Relaxed point defects in La2Si2O7 (P-1)

Each is one defect in a periodic cell, named by the atoms that it adds and removes. Nearby atoms may have rearranged, and its site needn't be the most stable one. Unless it was free, the lattice is the bulk crystal's, which may come from another functional.

O in place of one Si atom (La16O57Si15, charge +1, atomic moments summing to 0.9 μB), loosely relaxed in r2SCAN:
88
Lattice="6.691 -6.8692 0.002 6.9499 6.8785 -0.0353 0.4012 1.5871 12.4097" pbc="T T T"
O 4.821 0.669 0.209
O 11.61 0.68 0.203
O 6.841 4.701 0.544
O 6.731 -2.103 0.582
O 2.711 2.249 0.635
O 9.529 2.293 0.615
Si 8.003 5.696 1.047
Si 7.908 -1.096 1.107
Si 4.012 1.603 1.319
Si 10.808 1.619 1.315
La 4.561 -1.654 1.681
La 11.389 -1.66 1.71
La 7.372 -4.202 1.837
O 7.08 6.94 1.768
La 7.52 2.526 1.918
O 8.895 -2.029 2.047
O 7.299 0.103 1.975
O 4.993 2.686 2.04
O 4.864 -4.188 2.064
O 8.983 4.943 2.07
O 3.65 0.506 2.451
O 10.415 0.539 2.468
O 0.412 0.508 3.195
O 6.46 -2.481 3.633
O 6.515 4.421 3.599
O 9.095 -4.078 4.056
O 9.207 2.954 4.091
O 4.157 -1.368 4.224
O 10.948 -1.312 4.271
La 8.471 -1.198 4.328
O 7.06 1.43 4.319
La 8.672 5.387 4.418
La 4.73 1.302 4.463
La 11.406 1.378 4.481
Si 5.407 -2.195 4.849
O 1.609 1.998 4.804
Si 5.493 4.675 4.85
Si 8.308 2.065 5.107
O 2.31 0.889 5.277
O 9.254 0.816 5.572
O 5.053 3.353 5.645
O 5.016 -3.514 5.667
O 6.219 -1.085 5.793
O 6.391 5.681 5.856
O 7.866 2.993 6.391
O 8.842 -1.907 6.628
O 11.695 0.802 6.845
O 9.207 5.222 6.805
O 4.736 0.771 6.882
O 7.629 -4.385 7.063
Si 5.827 -0.401 7.269
Si 5.905 6.384 7.286
Si 8.744 3.859 7.541
Si 8.517 -3.146 7.618
La 9.5 0.112 7.948
O 7.106 0.332 7.93
La 2.423 0.548 7.892
La 5.471 -3.974 8.147
La 5.573 2.882 8.087
O 9.932 2.92 8.097
O 3.185 3.026 8.205
O 4.975 5.411 8.173
O 7.134 6.87 8.187
O 5.186 -1.472 8.273
O 7.687 4.017 8.776
O 7.68 -2.691 8.963
O 3.501 1.127 9.96
O 10.446 1.118 9.96
O 5.008 -3.195 10.441
La 6.498 -0.956 10.421
O 9.057 -1.006 10.446
O 6.657 1.475 10.448
O 5.164 3.668 10.394
O 9.126 5.807 10.436
La 6.622 5.897 10.441
O 13.526 1.523 10.475
La 9.482 3.318 10.66
La 2.677 3.374 10.694
Si 3.166 0.042 11.11
Si 10.051 0.076 11.133
Si 6.137 2.716 11.312
Si 5.993 -4.13 11.358
O 4.478 -0.562 11.817
O 11.329 -0.59 11.846
O 7.341 3.683 11.842
O 7.179 -3.132 11.896
O 9.224 1.007 12.24
O 2.348 0.981 12.253

O in place of one Si atom (La16O57Si15, charge -1, atomic moments summing to 0.9 μB), loosely relaxed in r2SCAN:
88
Lattice="6.691 -6.8692 0.002 6.9499 6.8785 -0.0353 0.4012 1.5871 12.4097" pbc="T T T"
O 4.785 0.727 0.202
O 11.604 0.789 0.221
O 2.644 2.284 0.519
O 6.798 -2.106 0.578
O 9.461 2.368 0.603
O 6.912 4.713 0.604
Si 7.947 -1.015 1.064
Si 8.07 5.77 1.081
Si 3.941 1.702 1.263
Si 10.769 1.75 1.293
La 4.686 -1.511 1.706
La 11.413 -1.481 1.678
O 0.436 0.182 1.773
La 7.334 -4.277 1.892
La 7.433 2.557 1.933
O 4.807 -4.046 2.03
O 8.97 -1.913 2.025
O 7.173 0.076 2.001
O 4.909 2.817 1.95
O 9.065 4.949 2.095
O 3.581 0.63 2.421
O 10.397 0.657 2.439
O 6.372 -2.406 3.63
O 6.506 4.481 3.573
O 8.884 -3.95 4.14
O 6.681 -5.414 4.233
O 11.007 -1.166 4.247
O 9.012 2.928 4.194
La 8.519 -1.392 4.321
O 4.191 -1.151 4.29
O 6.803 1.495 4.33
La 8.714 5.387 4.406
La 4.421 1.501 4.479
La 11.269 1.483 4.483
Si 5.519 4.784 4.832
Si 5.372 -2.093 4.872
Si 7.962 -4.927 5.062
Si 8.099 1.966 5.144
O 2.235 0.698 5.521
O 9.066 0.713 5.551
O 4.804 -3.366 5.667
O 4.994 3.512 5.655
O 6.497 5.709 5.827
O 6.323 -1.201 5.906
O 7.518 -4.149 6.449
O 7.692 2.767 6.538
O 8.986 -1.954 6.685
O 4.91 0.838 6.842
O 11.772 0.832 6.848
O 9.244 4.876 6.812
Si 6.051 6.448 7.25
Si 5.895 -0.393 7.288
Si 8.466 -3.248 7.481
Si 8.651 3.613 7.615
La 5.29 -3.861 8.037
La 9.564 -0.033 7.977
La 2.765 0.078 7.957
O 7.168 0.153 8.088
O 2.99 2.721 8.061
La 5.462 2.976 8.059
O 5.136 5.422 8.099
O 7.32 6.936 8.108
O 4.989 -1.348 8.238
O 9.788 2.612 8.213
O 7.427 -3.008 8.711
O 7.637 3.957 8.832
O 8.928 -1.369 9.94
O 10.796 0.902 9.997
O 3.666 1.041 9.972
O 4.926 -3.373 10.337
O 5.068 3.672 10.361
O 9.279 5.742 10.364
La 6.826 5.902 10.449
La 6.639 -0.885 10.478
O 10.912 -0.392 10.529
O 6.691 1.545 10.483
O 13.659 1.476 10.629
La 2.533 3.228 10.648
La 9.396 2.955 10.842
Si 3.302 -0.047 11.126
Si 5.977 -4.14 11.328
Si 6.073 2.778 11.293
O 7.111 -3.048 11.788
O 11.509 -0.431 11.787
O 7.255 3.773 11.827
O 4.613 -0.625 11.852
O 2.465 0.879 12.222
O 9.146 1.218 12.255

O in place of one Si atom (La16O57Si15, charge -3, atomic moments summing to 0.9 μB), loosely relaxed in r2SCAN:
88
Lattice="6.691 -6.8692 0.002 6.9499 6.8785 -0.0353 0.4012 1.5871 12.4097" pbc="T T T"
O 4.847 0.693 0.116
O 11.661 0.745 0.159
O 2.757 2.286 0.482
O 9.507 2.27 0.534
O 6.849 -2.087 0.591
O 6.923 4.784 0.617
Si 7.968 -1.003 1.1
Si 8.125 5.789 1.091
Si 4.06 1.679 1.206
Si 10.854 1.73 1.233
La 4.697 -1.561 1.707
O 7.245 0.276 1.714
La 11.438 -1.556 1.758
O 0.593 0.224 1.817
O 5.042 2.804 1.825
La 7.554 -4.211 1.944
O 4.852 -4.015 1.913
La 7.486 2.614 1.976
O 8.979 -1.803 2.082
O 9.092 4.899 2.062
O 3.685 0.575 2.318
O 10.512 0.645 2.384
O 6.447 -2.417 3.619
O 6.439 4.532 3.639
O 9.177 -3.94 3.694
O 6.523 -5.128 4.033
O 4.215 -1.244 4.154
O 8.953 2.873 4.176
O 6.694 1.561 4.261
O 10.971 -1.116 4.352
O 13.407 0.471 4.363
La 8.708 5.545 4.431
La 4.19 1.508 4.475
La 11.082 1.476 4.508
La 8.658 -1.995 4.619
Si 5.401 -2.107 4.829
Si 5.455 4.787 4.903
Si 7.997 1.915 5.101
O 4.804 -3.364 5.64
O 2.493 0.477 5.602
O 8.944 0.664 5.558
O 4.801 3.528 5.656
O 6.289 -1.155 5.873
O 6.402 5.505 6.073
O 7.633 2.731 6.522
O 7.463 -3.763 6.579
O 9.152 4.91 6.721
O 11.744 0.831 6.839
O 5.01 0.919 6.936
O 9.227 -1.881 6.987
Si 5.91 -0.388 7.29
Si 6.016 6.484 7.35
Si 8.618 3.642 7.522
Si 8.499 -3.167 7.642
La 2.733 0.144 7.811
La 5.458 -3.836 7.937
La 9.559 0.173 7.984
La 5.422 3.093 7.968
O 7.206 0.023 8.143
O 9.837 2.736 8.084
O 7.296 7.04 8.132
O 5.001 -1.381 8.2
O 2.994 2.715 8.169
O 5.122 5.602 8.382
O 7.652 3.975 8.786
O 7.619 -2.868 8.999
O 3.685 0.997 9.965
O 10.541 1.072 9.992
O 5.045 -3.284 10.321
O 5.129 3.581 10.299
O 9.16 -1.091 10.435
O 9.259 5.703 10.419
La 6.63 -0.96 10.482
O 6.866 1.494 10.516
La 6.728 5.944 10.487
O 13.696 1.492 10.596
La 2.613 3.132 10.699
La 9.46 3.214 10.677
Si 3.314 -0.075 11.108
Si 10.135 0.001 11.136
Si 6.175 2.74 11.24
Si 6.049 -4.116 11.31
O 7.307 3.812 11.738
O 7.195 -3.069 11.819
O 4.62 -0.677 11.823
O 11.433 -0.594 11.869
O 2.505 0.88 12.21
O 9.305 0.985 12.19

O in place of one Si atom (La16O57Si15, charge -5, atomic moments summing to 0.9 μB), loosely relaxed in r2SCAN:
88
Lattice="6.691 -6.8692 0.002 6.9499 6.8785 -0.0353 0.4012 1.5871 12.4097" pbc="T T T"
O 4.736 0.554 0.139
O 11.621 0.617 0.215
O 2.657 2.203 0.529
O 6.882 4.66 0.537
O 6.657 -2.119 0.577
O 9.434 2.057 0.56
Si 8.076 5.658 1.002
Si 7.851 -1.132 1.081
Si 3.958 1.569 1.219
Si 10.75 1.515 1.307
La 11.354 -1.787 1.723
O 0.605 0.097 1.746
O 5.047 2.636 1.739
La 4.538 -1.645 1.807
O 7.264 0.173 1.781
La 7.255 -4.374 2.042
O 4.69 -4.177 2.006
O 8.822 -2.026 2.02
La 7.5 2.555 1.982
O 9.036 4.82 2.012
O 3.559 0.557 2.405
O 10.459 0.404 2.45
O 6.314 -2.412 3.604
O 6.322 4.853 3.602
O 4.002 4.12 3.79
O 8.755 -4.131 3.9
O 6.546 -5.626 3.953
O 9.009 2.741 4.016
O 4.162 -1.148 4.217
La 1.353 -0.619 4.218
O 6.664 1.676 4.214
La 8.67 -1.689 4.474
La 11.342 1.492 4.488
La 4.243 1.718 4.522
Si 5.325 -2.046 4.856
Si 5.237 4.848 4.878
Si 8.017 1.969 5.033
O 10.893 -0.76 5.118
O 8.79 0.637 5.541
O 2.523 0.702 5.629
O 4.784 -3.315 5.68
O 6.315 -1.185 5.896
O 5.077 3.585 5.915
O 6.517 5.706 5.931
O 7.704 2.802 6.439
O 9.196 4.984 6.744
O 7.367 -4.096 6.791
O 8.992 -2.002 6.865
O 5.059 0.904 6.897
O 11.872 0.927 6.986
Si 5.975 -0.375 7.299
Si 6.098 6.472 7.306
Si 8.655 3.683 7.466
Si 8.413 -3.278 7.664
La 9.656 0.055 7.74
La 2.743 0.153 7.761
La 5.391 -3.807 7.979
O 9.832 2.721 8.049
O 7.274 0.061 8.136
La 5.492 2.987 8.053
O 3 2.749 8.236
O 7.353 6.876 8.231
O 5.071 -1.326 8.266
O 5.142 5.534 8.26
O 7.674 3.911 8.773
O 7.562 -2.887 9.034
O 3.677 0.911 9.949
O 10.339 0.942 9.917
O 11.855 3.491 10.346
O 5.064 3.569 10.379
O 9.236 5.593 10.417
La 6.705 5.863 10.439
O 9.069 -1.266 10.507
La 6.578 -1.006 10.479
O 6.743 1.446 10.502
O 13.597 1.428 10.598
La 9.356 3.088 10.625
La 2.532 3.08 10.716
Si 3.289 -0.172 11.074
Si 10.034 -0.119 11.094
Si 5.949 -4.197 11.343
Si 6.079 2.669 11.294
O 7.083 -3.137 11.838
O 4.558 -0.769 11.845
O 11.381 -0.661 11.771
O 7.257 3.692 11.767
O 2.44 0.791 12.136
O 9.205 0.846 12.173

O in place of one Si atom (La16O57Si15, charge +3, atomic moments summing to 0.9 μB), loosely relaxed in r2SCAN:
88
Lattice="6.691 -6.8692 0.002 6.9499 6.8785 -0.0353 0.4012 1.5871 12.4097" pbc="T T T"
O 4.794 0.713 0.23
O 11.677 0.699 0.24
O 6.738 -2.049 0.549
O 2.652 2.268 0.602
O 9.506 2.268 0.584
O 6.84 4.773 0.609
Si 8.123 5.617 1.011
Si 7.921 -1.051 1.086
Si 3.947 1.639 1.319
Si 10.804 1.645 1.301
La 7.325 -4.037 1.743
La 11.312 -1.669 1.7
La 4.588 -1.564 1.717
O 0.491 0.216 1.745
O 7.287 0.151 1.92
La 7.482 2.521 1.906
O 4.839 -4.148 2.067
O 8.847 -2.017 2.065
O 4.92 2.717 2.063
O 9.042 4.897 2.088
O 10.404 0.557 2.448
O 3.547 0.551 2.455
O 0.396 0.303 3.092
O 6.407 -2.415 3.616
O 6.501 4.462 3.586
O 9.117 2.901 4.113
O 8.906 -4.114 4.19
O 4.174 -1.236 4.293
O 10.933 -1.241 4.265
O 6.98 1.368 4.33
La 8.445 -1.175 4.355
La 4.643 1.388 4.458
La 11.271 1.424 4.498
La 8.709 5.269 4.475
Si 5.481 4.751 4.839
Si 5.39 -2.148 4.868
O 1.471 1.918 4.911
Si 8.204 2.023 5.135
O 2.218 0.855 5.356
O 4.903 -3.469 5.636
O 9.192 0.811 5.61
O 5.019 3.434 5.634
O 6.431 5.737 5.818
O 6.289 -1.195 5.897
O 7.763 2.948 6.42
O 8.996 -1.898 6.608
O 4.837 0.811 6.84
O 11.748 0.855 6.849
O 9.248 5.081 6.813
O 7.51 -4.186 6.888
Si 5.859 -0.395 7.294
Si 6.002 6.456 7.264
Si 8.591 -3.131 7.541
Si 8.691 3.762 7.56
La 9.568 0.118 7.962
O 7.147 0.223 8.039
La 2.652 0.274 8.012
La 5.325 -3.889 8.096
O 9.856 2.783 8.099
O 3.134 2.884 8.148
La 5.543 2.952 8.054
O 7.272 6.931 8.12
O 5.091 5.469 8.174
O 5.042 -1.366 8.3
O 7.632 -2.796 8.836
O 7.679 4.01 8.806
O 3.67 1.076 9.993
O 10.493 1.061 9.971
O 4.977 -3.262 10.404
O 9.072 -1.074 10.414
La 6.521 -0.891 10.431
O 5.128 3.639 10.362
O 9.217 5.797 10.378
La 6.645 5.93 10.408
O 13.615 1.513 10.528
O 6.762 1.513 10.56
La 9.415 3.238 10.687
La 2.653 3.28 10.685
Si 3.276 -0.022 11.114
Si 10.079 -0.001 11.117
Si 6 -4.132 11.34
Si 6.119 2.761 11.33
O 7.161 -3.076 11.84
O 11.352 -0.661 11.843
O 7.286 3.79 11.848
O 4.551 -0.632 11.868
O 2.437 0.925 12.232
O 9.287 0.962 12.234

La in place of one O atom (La17O55Si16, charge +1, atomic moments summing to 1.2 μB), loosely relaxed in r2SCAN:
88
Lattice="6.691 -6.8692 0.002 6.9499 6.8785 -0.0353 0.4012 1.5871 12.4097" pbc="T T T"
O 11.643 0.644 0.143
O 4.911 0.668 0.281
O 2.679 2.203 0.474
O 6.896 4.801 0.506
O 9.631 2.384 0.571
O 6.725 -1.956 0.825
Si 8.025 5.86 1.013
Si 8.14 -1.042 1.174
Si 10.83 1.542 1.255
Si 3.925 1.613 1.275
La 4.191 -2.092 1.48
La 11.44 -1.65 1.663
O 0.469 0.291 1.683
La 7.398 -4.218 1.907
La 7.573 2.829 1.855
O 9.103 -2.179 1.976
O 4.972 2.65 2.01
O 4.863 -4.288 2.076
O 8.867 4.933 2.099
O 10.392 0.468 2.363
O 3.492 0.569 2.437
La 6.104 0.005 2.578
O 6.513 4.516 3.602
O 6.381 -2.32 3.661
O 8.991 2.94 4.094
O 8.847 -3.961 4.21
O 6.654 -5.412 4.284
O 4.17 -1.126 4.349
O 11.059 -1.104 4.31
O 6.73 1.545 4.326
La 8.696 -1.513 4.408
La 11.249 1.456 4.437
La 8.69 5.485 4.444
La 4.253 1.625 4.593
Si 5.358 -2.078 4.913
Si 5.551 4.823 4.876
Si 7.882 -4.888 5.148
Si 8.088 1.996 5.075
O 9.042 0.744 5.504
O 2.166 0.753 5.619
O 4.805 -3.383 5.656
O 4.961 3.572 5.691
O 6.323 -1.186 5.941
O 6.518 5.706 5.906
O 7.497 -4.035 6.509
O 7.696 2.822 6.459
O 9.214 4.963 6.747
O 9.056 -1.894 6.769
O 11.745 0.854 6.823
O 4.902 0.874 6.86
Si 5.893 -0.357 7.304
Si 6.035 6.498 7.286
Si 8.491 -3.173 7.548
Si 8.639 3.684 7.529
La 9.576 0.124 7.906
La 5.32 -3.835 8.021
La 2.727 0.115 7.956
O 7.17 0.197 8.107
O 2.991 2.746 8.084
O 9.819 2.744 8.124
La 5.471 3.013 8.072
O 7.285 7.051 8.127
O 5.146 5.509 8.218
O 5.009 -1.315 8.277
O 7.513 -2.863 8.808
O 7.649 3.99 8.78
O 10.567 0.966 9.919
O 3.649 1.056 9.944
O 4.961 -3.397 10.321
O 9.168 -1.186 10.339
O 9.234 5.726 10.308
La 6.667 -0.88 10.42
O 5.111 3.539 10.381
La 6.728 5.939 10.416
O 6.901 1.53 10.588
O 6.895 -5.318 10.678
La 9.419 3.106 10.675
La 2.527 3.157 10.664
Si 3.293 -0.085 11.019
Si 10.177 -0.126 11.056
Si 6.036 -4.12 11.319
Si 6.173 2.747 11.34
O 4.624 -0.754 11.619
O 7.083 -2.959 11.825
O 11.468 -0.734 11.787
O 7.32 3.826 11.812
O 9.38 0.821 12.152
O 2.614 0.777 12.271

La in place of one O atom (La17O55Si16, charge +3), loosely relaxed in r2SCAN:
88
Lattice="6.691 -6.8692 0.002 6.9499 6.8785 -0.0353 0.4012 1.5871 12.4097" pbc="T T T"
O 11.631 0.611 0.165
O 4.957 0.681 0.345
O 2.678 2.21 0.501
O 6.887 4.794 0.519
O 9.709 2.454 0.608
O 6.605 -1.833 0.925
Si 8.032 5.847 1.005
Si 8.079 -0.993 1.186
La 4.106 -2.358 1.303
Si 10.822 1.479 1.291
Si 3.953 1.665 1.274
La 11.418 -1.656 1.668
O 0.529 0.277 1.717
La 7.399 -4.234 1.933
La 7.57 2.822 1.852
O 9 -2.124 2.006
O 4.985 2.715 2.006
O 4.888 -4.382 2.127
O 8.892 4.899 2.074
O 10.295 0.432 2.377
O 3.597 0.628 2.488
La 5.866 -0.171 2.676
O 6.551 4.476 3.62
O 6.407 -2.32 3.688
O 9.016 2.916 4.027
O 6.859 1.379 4.145
O 6.69 -5.38 4.254
O 8.877 -3.91 4.259
O 11.072 -1.155 4.291
O 4.244 -1.121 4.328
La 8.717 5.479 4.42
La 8.714 -1.475 4.462
La 11.291 1.435 4.453
La 4.236 1.737 4.7
Si 5.593 4.825 4.888
Si 5.38 -2.116 4.957
Si 8.133 1.965 5.011
Si 7.892 -4.868 5.156
O 9.088 0.732 5.485
O 2.187 0.766 5.591
O 4.8 -3.406 5.676
O 5.03 3.584 5.74
O 6.537 5.75 5.889
O 6.348 -1.204 5.951
O 7.699 2.794 6.375
O 7.492 -4.041 6.523
O 9.059 -1.891 6.744
O 9.205 4.955 6.695
O 11.74 0.84 6.835
O 4.909 0.865 6.833
Si 5.899 -0.357 7.296
Si 6.041 6.491 7.296
Si 8.502 -3.169 7.541
Si 8.637 3.66 7.463
La 2.707 0.109 7.926
La 9.588 0.133 7.922
La 5.342 -3.88 8.051
O 7.175 0.219 8.087
O 9.825 2.735 8.074
O 3.012 2.757 8.054
O 7.276 7.072 8.144
La 5.489 2.958 8.157
O 5.163 5.495 8.231
O 5.026 -1.313 8.279
O 7.66 3.963 8.732
O 7.536 -2.844 8.809
O 10.527 1.009 9.945
O 3.624 1.111 9.911
O 4.96 -3.394 10.34
La 6.656 -0.883 10.326
O 9.192 5.769 10.255
O 9.141 -1.152 10.359
La 6.686 5.962 10.417
O 6.829 1.534 10.545
O 5.115 3.589 10.454
La 9.428 3.159 10.595
O 6.911 -5.289 10.711
La 2.504 3.199 10.66
Si 3.259 -0.045 10.954
Si 10.127 -0.076 11.084
Si 6.029 -4.107 11.353
Si 6.179 2.748 11.365
O 4.593 -0.761 11.509
O 11.418 -0.681 11.818
O 7.367 3.781 11.848
O 7.044 -2.922 11.881
O 9.282 0.868 12.164
O 2.631 0.751 12.269

La in place of one O atom (La17O55Si16, charge +5), loosely relaxed in r2SCAN:
88
Lattice="6.691 -6.8692 0.002 6.9499 6.8785 -0.0353 0.4012 1.5871 12.4097" pbc="T T T"
O 4.995 0.506 0.091
O 11.538 0.721 0.206
La 3.492 2.676 0.293
O 9.514 2.45 0.524
O 6.957 4.812 0.537
O 6.557 -2.048 0.58
Si 7.797 -1.111 1.001
Si 1.106 -0.966 1.046
Si 10.659 1.631 1.276
Si 5.594 0.903 1.564
La 4.349 -1.915 1.663
O 0.364 0.276 1.72
O 7.123 0.281 1.688
O 5.405 2.527 1.695
O 8.802 -2.049 1.893
La 11.739 -1.229 1.867
La 7.048 -4.206 2.111
La 7.765 2.928 2.058
O 8.972 5.103 2.115
O 4.699 -4.25 2.153
O 10.16 0.57 2.384
O 4.442 0.319 2.486
O 6.227 -2.342 3.572
O 6.459 4.553 3.606
O 8.824 -4.017 3.971
O 6.639 -5.446 4.244
O 6.83 1.516 4.18
O 8.999 2.996 4.206
O 10.993 -1.122 4.269
La 8.533 -1.425 4.373
O 4.037 -1.153 4.518
La 11.193 1.517 4.527
La 4.453 1.428 4.606
La 8.631 5.483 4.555
Si 5.305 -2.064 4.904
Si 5.47 4.803 4.898
Si 7.933 -4.9 5.032
Si 8.057 1.986 5.102
O 9.03 0.735 5.51
O 2.213 0.774 5.567
O 4.826 -3.388 5.683
O 4.94 3.501 5.657
O 6.35 -1.196 5.88
O 6.44 5.674 5.934
O 7.51 -3.973 6.325
O 7.629 2.754 6.509
O 9.14 -1.893 6.61
O 9.165 4.911 6.771
O 5.04 0.868 6.894
O 11.763 0.867 6.85
Si 8.512 -3.16 7.349
Si 5.979 -0.417 7.301
Si 6.053 6.508 7.316
Si 8.589 3.635 7.551
La 2.811 0.031 7.877
La 9.607 0.115 7.871
La 5.301 -3.824 7.984
O 2.946 2.705 7.961
La 5.427 3.029 8.021
O 7.293 -0.039 8.129
O 9.792 2.716 8.142
O 7.333 7.054 8.127
O 5.014 -1.347 8.236
O 5.161 5.546 8.29
O 7.543 -2.85 8.645
O 7.611 4.008 8.795
O 3.574 1.047 9.903
O 10.46 0.894 9.999
O 6.511 1.565 10.099
La 2.13 2.892 10.252
O 4.983 -3.256 10.369
La 6.51 -0.92 10.43
O 9.152 5.798 10.404
La 6.731 5.991 10.381
O 13.664 1.583 10.602
La 9.408 3.263 10.618
O 4.825 3.669 10.614
O 9.195 -1.385 10.95
Si 3.243 -0.012 11.078
Si 6.093 2.706 11.113
Si 10.027 -0.006 11.232
Si 5.951 -4.079 11.385
O 7.255 3.729 11.606
O 4.536 -0.671 11.739
O 7.141 -3.069 11.902
O 11.317 -0.546 12.124
O 9.066 1.028 12.123
O 2.544 1.026 12.23

La in place of one O atom (La17O55Si16, charge -1), loosely relaxed in r2SCAN:
88
Lattice="6.691 -6.8692 0.002 6.9499 6.8785 -0.0353 0.4012 1.5871 12.4097" pbc="T T T"
O 11.721 0.626 0.113
O 4.827 0.654 0.095
O 9.599 2.249 0.5
O 6.912 4.777 0.506
O 2.679 2.113 0.554
O 6.74 -1.981 0.77
Si 8.097 -0.968 1.134
Si 8.067 5.775 1.061
Si 10.876 1.545 1.192
Si 4.027 1.558 1.234
La 4.333 -1.907 1.543
La 11.459 -1.68 1.675
O 9.139 -2.139 1.838
O 0.593 0.214 1.809
La 7.4 -4.189 1.891
La 7.562 2.584 1.86
O 4.976 2.694 1.92
O 4.866 -4.226 1.955
O 8.926 4.816 2.096
O 10.526 0.472 2.33
O 3.779 0.455 2.398
La 6.437 -0.096 2.974
O 6.438 4.536 3.617
O 6.173 -2.53 3.704
O 8.795 -3.968 4.116
O 8.971 2.984 4.154
O 6.605 -5.438 4.325
La 8.555 -1.36 4.252
O 4.124 -1.123 4.447
O 11 -1.049 4.372
La 11.205 1.466 4.412
La 8.639 5.479 4.407
La 4.257 1.64 4.544
O 6.616 1.744 4.539
Si 5.483 4.852 4.894
Si 5.247 -2.157 4.989
Si 7.868 -4.874 5.11
Si 8.068 2.052 5.137
O 2.16 0.771 5.581
O 9.011 0.802 5.582
O 4.895 3.609 5.721
O 4.648 -3.432 5.751
O 6.501 5.699 5.917
O 6.234 -1.356 6.067
O 7.503 -4.038 6.491
O 7.715 2.884 6.537
O 9.049 -1.882 6.724
O 11.728 0.858 6.822
O 9.207 5.03 6.764
O 4.893 0.843 6.861
Si 5.851 -0.397 7.348
Si 6.021 6.511 7.282
Si 8.496 -3.153 7.513
Si 8.665 3.754 7.569
La 9.559 0.099 7.866
La 5.339 -3.852 8.028
La 2.716 0.171 7.952
La 5.493 3.025 8.007
O 7.159 0.154 8.099
O 2.994 2.763 8.072
O 7.27 7.076 8.114
O 9.839 2.81 8.162
O 5.139 5.52 8.214
O 4.961 -1.279 8.385
O 7.522 -2.853 8.784
O 7.66 4.054 8.809
O 10.589 0.963 9.876
O 3.643 1.065 9.971
O 5.006 -3.381 10.322
O 9.176 -1.184 10.324
O 5.133 3.591 10.29
O 9.242 5.739 10.322
La 6.662 -0.887 10.44
La 6.735 5.938 10.422
O 6.885 1.549 10.473
O 6.925 -5.32 10.616
La 9.418 3.101 10.663
La 2.591 3.173 10.683
Si 10.175 -0.103 11.031
Si 3.304 -0.086 11.05
Si 6.086 -4.129 11.288
Si 6.166 2.753 11.254
O 4.633 -0.754 11.655
O 7.15 -2.988 11.803
O 11.457 -0.722 11.765
O 7.303 3.822 11.757
O 9.335 0.862 12.068
O 2.616 0.773 12.294

La in place of one O atom (La17O55Si16, charge -3), loosely relaxed in r2SCAN:
88
Lattice="6.691 -6.8692 0.002 6.9499 6.8785 -0.0353 0.4012 1.5871 12.4097" pbc="T T T"
O 11.65 0.677 0.055
O 4.845 0.688 0.208
O 2.635 2.198 0.439
O 9.59 2.32 0.477
O 6.916 4.812 0.507
O 6.742 -1.947 0.835
Si 8.044 5.847 1.057
Si 8.105 -0.942 1.238
Si 3.921 1.641 1.232
Si 10.868 1.619 1.163
La 4.323 -1.805 1.588
O 0.488 0.326 1.621
La 11.446 -1.617 1.674
O 4.869 -4.15 1.914
La 7.394 -4.159 1.934
La 7.58 2.731 1.924
O 4.869 2.78 1.894
O 9.121 -2.124 1.98
O 8.908 4.94 2.132
O 10.543 0.525 2.285
O 3.483 0.581 2.369
La 6.358 0.1 2.92
O 6.504 4.747 3.561
O 6.337 -2.408 3.733
O 6.496 2.213 4.111
O 8.982 2.815 4.098
O 8.821 -4.008 4.176
O 6.597 -5.374 4.252
O 11.046 -1.014 4.333
La 8.642 -1.371 4.416
O 4.191 -1.055 4.403
La 11.159 1.48 4.399
La 4.27 1.651 4.512
La 8.748 5.185 4.54
Si 5.317 -2.089 4.945
Si 7.942 1.612 4.887
Si 5.546 4.915 4.861
Si 7.868 -4.951 5.106
O 4.587 -3.369 5.588
O 2.105 0.66 5.587
O 9.335 0.816 5.712
O 4.898 3.697 5.69
O 6.55 5.717 5.937
O 6.189 -1.532 6.251
O 7.67 2.726 6.421
O 7.49 -4.105 6.494
O 9.038 -1.933 6.801
O 4.969 0.861 6.847
O 11.923 0.95 6.901
O 9.263 4.861 6.864
Si 6.121 6.534 7.316
Si 5.926 -0.355 7.375
Si 8.464 -3.227 7.532
Si 8.599 3.532 7.512
La 5.25 -3.657 7.903
La 2.785 0.092 7.923
La 9.663 0.108 7.873
La 5.477 3.069 7.932
O 2.974 2.693 8.067
O 7.236 0.138 8.152
O 9.8 2.659 8.172
O 5.179 5.556 8.217
O 7.405 6.936 8.186
O 4.99 -1.159 8.465
O 7.484 -2.924 8.794
O 7.615 3.889 8.769
O 10.557 0.916 9.957
O 3.589 1.005 9.967
O 4.961 -3.422 10.233
O 5.078 3.484 10.291
O 9.178 -1.256 10.37
O 9.253 5.657 10.359
La 6.76 5.922 10.443
La 6.691 -0.872 10.482
O 6.917 -5.332 10.649
O 6.91 1.518 10.611
La 9.368 3.009 10.708
La 2.514 3.102 10.66
Si 10.173 -0.18 11.084
Si 3.299 -0.14 11.064
Si 6.039 -4.12 11.236
Si 6.136 2.748 11.298
O 7.082 -2.962 11.75
O 4.652 -0.741 11.68
O 7.254 3.863 11.729
O 11.488 -0.777 11.778
O 9.372 0.767 12.162
O 2.618 0.76 12.288
